Relaxed surfaces of YPdAu (I4mm)

Miller indices refer to the conventional cell with roughly a = 3.6 Å, c = 8.8 Å. A slab's termination, or an adsorbate's site, needn't be the most stable one. Unless it was free, the lattice is the bulk crystal's, which may come from another functional.

A (110) slab (3 Au, 3 Pd and 3 Y atoms), relaxed in RPBE:
9
Lattice="5.2634 0 0 -2.6309 4.5587 0 0 0 20.5642" pbc="T T F"
Au 2.601 1.537 7.635
Y 5.242 0.012 7.677
Pd 0.039 3.017 7.866
Pd 4.074 0.687 10.282
Y 1.358 2.255 10.282
Au -1.316 3.799 10.282
Pd 0.039 3.017 12.698
Y 5.242 0.012 12.887
Au 2.601 1.537 12.929

A (110) slab with H added as an adsorbate (3 Au, 1 H, 3 Pd and 3 Y atoms), relaxed in RPBE with the first 6 atoms held:
10
Lattice="5.2634 0 0 -2.6309 4.5587 0 0 0 20.5642" pbc="T T F"
Y 5.242 0.012 6.427
Au 2.601 1.537 6.385
Pd 0.039 3.017 6.616
Pd 4.074 0.687 9.032
Y 1.358 2.255 9.032
Au -1.316 3.799 9.032
Pd 0.036 3.01 11.434
Au 2.737 1.448 11.624
Y -2.607 4.534 11.646
H 1.206 2.287 12.477

A (110) slab with H added as an adsorbate (3 Au, 1 H, 3 Pd and 3 Y atoms), relaxed in RPBE with the first 6 atoms held:
10
Lattice="5.2634 0 0 -2.6309 4.5587 0 0 0 20.5642" pbc="T T F"
Y 5.242 0.012 6.427
Au 2.601 1.537 6.385
Pd 0.039 3.017 6.616
Pd 4.074 0.687 9.032
Y 1.358 2.255 9.032
Au -1.316 3.799 9.032
Pd 0.109 3.244 11.475
Y 0.031 0.154 11.664
Au 2.608 1.675 11.711
H -0.962 2.245 12.487

A (110) slab with CO added as an adsorbate (3 Au, 1 C, 1 O, 3 Pd and 3 Y atoms), relaxed in RPBE with the first 6 atoms held:
11
Lattice="5.2634 0 0 -2.6309 4.5587 0 0 0 20.5642" pbc="T T F"
Y 5.242 0.012 6.427
Au 2.601 1.537 6.385
Pd 0.039 3.017 6.616
Pd 4.074 0.687 9.032
Y 1.358 2.255 9.032
Au -1.316 3.799 9.032
Y 5.22 0.02 11.643
Au 2.531 1.573 11.568
Pd -0.075 3.075 11.712
C -0.48 3.313 13.585
O -0.442 3.302 14.75

A (110) slab with CO added as an adsorbate (3 Au, 1 C, 1 O, 3 Pd and 3 Y atoms), relaxed in RPBE with the first 6 atoms held:
11
Lattice="5.2634 0 0 -2.6309 4.5587 0 0 0 20.5642" pbc="T T F"
Y 5.242 0.012 6.427
Au 2.601 1.537 6.385
Pd 0.039 3.017 6.616
Pd 4.074 0.687 9.032
Y 1.358 2.255 9.032
Au -1.316 3.799 9.032
Au 2.606 1.521 11.481
Pd -0.046 2.98 11.592
Y 2.648 4.517 11.768
C 0.363 3.735 13.344
O 1.274 4.177 13.985

A (110) slab with CO added as an adsorbate (3 Au, 1 C, 1 O, 3 Pd and 3 Y atoms), relaxed in RPBE with the first 6 atoms held:
11
Lattice="5.2634 0 0 -2.6309 4.5587 0 0 0 20.5642" pbc="T T F"
Y 5.242 0.012 6.427
Au 2.601 1.537 6.385
Pd 0.039 3.017 6.616
Pd 4.074 0.687 9.032
Y 1.358 2.255 9.032
Au -1.316 3.799 9.032
Pd 0.007 2.972 11.54
Au 2.619 1.514 11.557
Y 2.6 4.51 11.722
C 0.718 4.014 13.311
O 0.056 3.922 14.284
